Relaxed surfaces of Hg2Ag5In5S12O48 (P2/m)

Miller indices refer to the conventional cell with roughly a = 8.4 Å, b = 16.1 Å, c = 7.6 Å, beta = 92.5°. A slab's termination, or an adsorbate's site, needn't be the most stable one. Unless it was free, the lattice is the bulk crystal's, which may come from another functional.

A (10-1) slab (10 Ag, 4 Hg, 10 In, 96 O and 24 S atoms), relaxed in r2SCAN with the first 51 atoms held:
144
Lattice="11.1821 0 0 0 16.0155 0 0 0 24.7621" pbc="T T F"
O 10.353 8.008 10.027
S 0.426 2.724 10.403
S 0.426 13.291 10.403
S 0.536 8.008 10.492
Hg 2.508 0 10.953
Ag 8.099 2.745 10.953
In 2.508 5.33 10.953
Ag 8.099 8.008 10.953
In 2.508 10.685 10.953
Ag 8.099 13.271 10.953
S 4.48 8.008 11.414
S 4.59 2.724 11.502
S 4.59 13.291 11.502
O 0.606 2.617 11.874
O 5.958 2.89 11.933
O 3.759 6.798 11.935
O 5.845 8.008 11.878
O 3.759 9.217 11.935
O 5.958 13.126 11.933
O 0.606 13.398 11.874
O 3.758 3.887 11.963
O 0.687 8.008 11.967
O 3.758 12.129 11.963
O 4.004 1.489 12.126
O 4.004 14.527 12.126
O 9.346 1.215 12.637
O 1.231 5.336 12.636
O 1.231 10.679 12.636
O 9.346 14.801 12.637
O 1.175 0 12.699
O 7.268 0 12.744
O 9.352 4.115 12.721
O 9.379 6.535 12.697
O 9.379 9.481 12.697
O 9.352 11.9 12.721
O 7.283 5.362 12.765
O 7.283 10.653 12.765
S 8.653 0 13.187
S 8.645 5.339 13.229
S 8.645 10.677 13.229
Hg 5.016 0 13.671
In 10.607 2.641 13.671
Ag 5.016 5.384 13.671
In 10.607 8.008 13.671
Ag 5.016 10.632 13.671
In 10.607 13.375 13.671
S 1.387 5.339 14.113
S 1.387 10.677 14.113
S 1.379 0 14.155
O 2.749 5.362 14.576
O 2.749 10.653 14.576
O 7.83 0 6.701
O 7.307 5.333 6.842
O 7.307 10.682 6.842
O 4.273 1.213 7.213
O 4.27 4.119 7.228
O 4.27 11.896 7.228
O 4.273 14.802 7.213
O 4.307 6.54 7.259
O 4.307 9.475 7.259
O 2.201 5.361 7.392
O 2.201 10.655 7.392
O 2.186 0 7.469
S 3.615 0 7.8
S 3.592 5.338 7.782
S 3.592 10.678 7.782
S 7.694 0 8.121
In 5.465 2.687 8.227
In 5.508 8.008 8.23
In 5.465 13.328 8.227
S 7.541 5.331 8.257
Ag 11.139 5.422 8.283
Ag 11.139 10.593 8.283
S 7.541 10.684 8.257
Hg 11.121 0 8.477
O 6.981 1.216 8.656
O 8.932 5.323 8.7
O 8.932 10.692 8.7
O 6.981 14.799 8.656
O 9.018 0 8.866
O 6.882 4.102 8.91
O 6.891 6.554 8.918
O 6.891 9.462 8.918
O 6.882 11.913 8.91
O 3.893 0 9.251
O 3.785 5.3 9.266
O 3.785 10.716 9.266
O 1.09 1.534 9.759
O 1.09 14.482 9.759
O 1.192 3.927 9.943
O 4.317 8.008 9.941
O 1.192 12.088 9.943
O 4.41 2.606 10.031
O 10.235 2.801 9.953
O 1.255 6.801 9.962
O 1.255 9.215 9.962
O 10.235 13.215 9.953
O 4.41 13.41 10.031
O 2.765 0 14.585
O 8.84 0 14.627
O 0.683 4.119 14.614
O 0.655 6.537 14.638
O 0.655 9.479 14.638
O 0.683 11.897 14.614
O 0.69 1.215 14.698
O 8.791 5.354 14.695
O 8.791 10.662 14.695
O 0.69 14.8 14.698
O 5.99 1.483 15.263
O 9.324 2.704 15.344
O 9.275 8.008 15.308
O 9.324 13.312 15.344
O 5.99 14.532 15.263
O 6.084 3.921 15.554
O 6.084 12.095 15.554
O 3.981 2.76 15.704
O 6.125 6.783 15.661
O 6.125 9.233 15.661
O 3.981 13.255 15.704
O 4.071 8.008 15.841
S 5.394 2.646 16.07
S 5.394 13.37 16.07
S 5.457 8.008 16.309
In 7.512 5.322 16.355
Ag 1.872 8.008 16.39
In 7.512 10.694 16.355
Hg 7.431 0 16.503
Ag 1.86 2.742 16.457
Ag 1.86 13.273 16.457
S 9.481 2.724 16.838
S 9.421 8.008 16.799
S 9.481 13.292 16.838
O 10.873 2.881 17.232
O 10.811 8.008 17.21
O 10.873 13.134 17.232
O 8.688 3.905 17.339
O 8.714 6.801 17.321
O 8.714 9.214 17.321
O 8.688 12.111 17.339
O 8.898 1.501 17.408
O 8.898 14.515 17.408
O 5.686 2.45 17.464
O 5.686 13.565 17.464
O 5.662 8.008 17.727

A (001) slab (10 Ag, 4 Hg, 10 In, 96 O and 24 S atoms), relaxed in r2SCAN with the first 54 atoms held:
144
Lattice="8.2203 0 0 0 16.0155 0 0 0 29.1893" pbc="T T F"
O 4.507 4.115 12.44
O 4.471 6.535 12.44
O 4.471 9.481 12.44
O 4.507 11.9 12.44
O 4.456 1.215 12.507
O 0.354 3.887 12.482
S 5.373 5.339 12.526
O 0.372 6.798 12.461
S 1.258 8.008 12.547
O 0.372 9.217 12.461
S 5.373 10.677 12.526
O 0.354 12.129 12.482
O 4.456 14.801 12.507
S 5.339 0 12.553
S 1.283 2.724 12.686
S 1.283 13.291 12.686
O 0.43 1.489 12.767
O 0.43 14.527 12.767
O 6.086 0 13.801
O 6.089 5.362 13.775
O 1.975 8.008 13.799
O 6.089 10.653 13.775
O 2.024 2.89 13.914
O 2.024 13.126 13.914
Hg 0.168 0 14.595
Ag 4.278 2.745 14.595
Ag 0.168 5.384 14.595
Ag 4.278 8.008 14.595
Ag 0.168 10.632 14.595
Ag 4.278 13.271 14.595
O 6.532 2.89 15.275
O 6.532 13.126 15.275
O 2.47 0 15.388
O 2.467 5.362 15.415
O 6.58 8.008 15.391
O 2.467 10.653 15.415
O 8.126 1.489 16.423
O 8.126 14.527 16.423
S 7.273 2.724 16.503
S 7.273 13.291 16.503
S 3.216 0 16.637
S 7.297 8.008 16.642
O 4.1 1.215 16.682
O 8.202 3.887 16.708
O 4.049 4.115 16.75
S 3.182 5.339 16.663
O 4.085 6.535 16.749
O 8.183 6.798 16.728
O 8.183 9.217 16.728
O 4.085 9.481 16.749
S 3.182 10.677 16.663
O 4.049 11.9 16.75
O 8.202 12.129 16.708
O 4.1 14.801 16.682
Ag 4.347 3.443 7.334
Ag 0.348 9.857 7.36
Hg 0.638 15.153 7.722
O 2.4 0.164 7.814
O 6.423 2.816 7.839
O 6.833 8.322 7.848
O 7.257 13.818 7.78
O 2.623 4.996 7.902
O 2.283 10.815 7.946
O 7.883 1.308 8.992
S 7.136 2.603 9.098
O 7.664 11.797 9.097
S 3.115 0.086 9.18
O 3.942 1.311 9.19
S 3.101 5.325 9.238
O 3.769 6.644 9.25
O 7.852 6.625 9.234
S 7.239 7.973 9.205
S 2.986 10.774 9.227
S 7.334 13.233 9.209
O 3.923 14.877 9.214
O 3.812 9.556 9.338
O 3.862 11.976 9.313
O 8.104 3.695 9.359
O 4.13 4.286 9.608
O 0.07 8.962 9.629
O 6.075 13.442 9.892
O 0.204 13.957 9.87
O 6.164 8.041 10.21
O 2.176 0.083 10.283
O 6.243 2.523 10.286
O 2.079 5.299 10.299
O 2.072 10.834 10.397
In 0.055 5.282 10.86
In 4.162 8.028 10.856
In 0.069 10.646 10.948
In 4.161 13.371 10.9
Hg 0.049 0.134 11.005
In 4.215 2.65 10.953
O 6.23 5.344 11.309
O 2.121 8.013 11.337
O 6.223 10.7 11.299
O 6.112 15.973 11.298
O 2.121 2.604 11.458
O 2.147 13.416 11.484
O 6.424 2.627 17.713
O 6.426 13.381 17.717
O 2.384 0.013 17.841
O 6.428 8.015 17.839
O 2.319 5.355 17.863
O 2.311 10.652 17.853
In 0.249 5.316 18.28
In 4.359 8.014 18.283
In 4.358 13.377 18.289
In 4.395 2.676 18.367
In 0.269 10.684 18.357
Hg 0.359 15.966 18.642
O 6.421 5.443 18.764
O 2.312 7.947 18.773
O 6.448 10.629 18.846
O 2.327 13.244 18.848
O 2.373 2.73 18.917
O 6.437 15.961 18.927
O 0.27 3.652 19.584
O 4.37 9.739 19.593
O 4.345 15.041 19.602
O 4.635 4.285 19.832
O 0.493 9.086 19.825
O 0.632 6.678 19.93
O 0.561 12.038 19.934
S 5.423 0.006 19.996
O 4.81 1.364 19.988
S 5.562 5.421 19.973
O 4.755 6.706 19.951
S 1.431 7.956 19.967
S 5.472 10.703 19.953
O 4.904 12.084 19.956
S 1.43 2.801 20.071
S 1.539 13.158 20.124
O 0.801 14.406 20.32
O 0.916 1.468 20.37
O 1.994 3.463 21.247
O 6.288 5.389 21.231
O 2.151 8.003 21.23
O 5.968 10.346 21.267
O 2.384 12.846 21.279
O 5.872 15.666 21.331
Ag 4.381 8.452 21.704
Ag 0.293 4.999 21.753
Ag 4.28 13.919 21.822

A (011) slab (10 Ag, 4 Hg, 10 In, 96 O and 24 S atoms), relaxed in r2SCAN with the first 82 atoms held:
144
Lattice="8.2203 0 0 -0.1677 17.6402 0 0 0 30.8823" pbc="T T F"
O 6.268 5.906 11.682
S 3.015 8.826 11.724
O 0.354 1.315 11.795
O 4.507 1.54 11.853
In 4.194 5.72 12.084
Hg 0 14.54 12.084
O 3.881 9.901 12.316
S 5.373 2.614 12.444
O 8.034 10.126 12.373
O 2.12 5.535 12.487
S 7.105 11.267 12.675
O 1.856 17.449 12.678
O 2.155 8.321 12.824
O 2.302 14.208 12.805
O 4.471 3.736 12.867
O 0.372 3.967 12.997
O 7.958 12.422 13.12
In 0.084 8.151 13.207
Ag 4.11 17.032 13.235
O 3.932 12.562 13.471
O 6.089 2.112 13.588
S 1.258 5.029 13.582
O 6.233 7.97 13.584
O 6.268 10.852 13.829
S 3.049 13.684 13.938
O 6.364 16.878 13.914
O 0.372 6.163 14.011
O 4.471 6.411 14.102
Ag 0.168 1.788 14.341
In 4.194 10.593 14.334
O 7.958 15.126 14.368
O 3.932 14.768 14.489
O 1.975 4.504 14.718
S 5.373 7.461 14.682
O 2.12 10.376 14.859
S 7.105 16.214 14.959
O 2.467 1.425 15.077
O 4.507 8.608 15.116
O 2.239 13.17 15.052
O 0.354 8.798 15.25
Ag 4.278 4.17 15.441
Hg 0.084 12.99 15.441
O 8.034 17.183 15.632
O 6.089 6.916 15.806
O 6.149 12.811 15.83
O 3.881 17.373 15.766
S 1.283 9.767 15.923
O 6.268 15.605 16.024
S 3.182 0.88 16.2
O 6.58 3.837 16.164
O 4.456 11.213 16.393
Ag 0.168 6.553 16.541
O 0.43 10.855 16.514
In 4.194 15.388 16.548
O 4.085 1.93 16.78
O 8.183 2.178 16.871
S 5.339 12.297 16.944
O 2.024 9.103 16.969
O 2.12 15.129 17.053
O 2.322 0.371 17.298
S 7.297 3.312 17.3
O 2.467 6.229 17.295
O 4.456 13.419 17.412
Ag 4.278 8.949 17.647
In 0.251 0.19 17.675
O 0.43 13.559 17.762
O -0.037 4.374 17.885
O 4.085 4.604 18.015
O 6.401 0.02 18.058
O 6.086 11.773 18.077
O 6.532 8.532 18.205
S 1.283 14.714 18.208
O 6.435 2.806 18.396
S 3.182 5.726 18.438
O 0.354 15.855 18.509
O 4.507 16.08 18.567
In 4.362 2.621 18.798
Hg 0.168 11.441 18.798
O 4.049 6.801 19.029
O -0.018 7.026 19.087
O 2.288 2.435 19.2
S 5.373 17.155 19.158
O 7.617 1.05 7.007
O 6.508 3.139 7.632
Ag 0.251 4.181 7.636
S 6.977 1.79 8.048
O 2.288 4.592 8.398
O 5.82 0.987 8.591
O 3.717 2.745 9.005
O 7.956 2.012 9.191
O 6.226 15.549 9.196
S 2.993 3.944 9.499
O 6.595 7.186 9.574
In 4.226 0.862 9.894
Ag 0.054 9.171 9.905
O 4.189 14.453 10.001
O 3.961 4.897 10.1
O 7.879 5.18 10.053
O 2.149 0.5 10.328
S 5.336 15.344 10.292
O 2.086 3.494 10.591
S 7.182 6.371 10.611
O 2.271 9.385 10.607
O 4.715 16.675 10.771
In 0.049 3.206 10.909
Ag 4.292 12.521 11.034
O 0.244 16.626 11.076
O 6.212 3.109 11.332
O 0.019 7.216 11.301
O 3.89 7.715 11.291
S 1.263 0.127 11.48
O 6.375 11.588 11.47
O 6.021 14.771 11.525
O 3.19 10.478 19.333
S 7.322 8.205 19.37
O 2.034 14.316 19.382
O 4.633 0.652 19.579
O 2.329 5.258 19.554
O 0.529 0.872 19.693
O -0.006 9.362 19.784
Ag 4.304 13.909 19.837
In 0.268 4.969 19.93
S 1.407 1.908 20.282
O 6.047 16.642 20.314
O 6.43 4.938 20.39
O 6.488 7.898 20.58
O 0.544 3.036 20.738
S 3.629 10.747 20.689
O 4.511 3.539 20.764
O 4.565 11.842 20.856
In 4.466 7.395 20.976
O 4.183 9.501 21.338
O 2.15 1.367 21.408
S 5.536 4.406 21.456
O 2.377 11.157 21.527
O 2.447 7.321 21.64
Ag 4.383 1.406 21.938
O 0.655 5.69 21.919
O 4.804 5.609 22.004
Hg 1.283 9.57 22.135
O 6.16 3.659 22.504
S 1.468 6.693 22.622
O 0.499 7.871 22.919
O 2.084 6.222 23.81
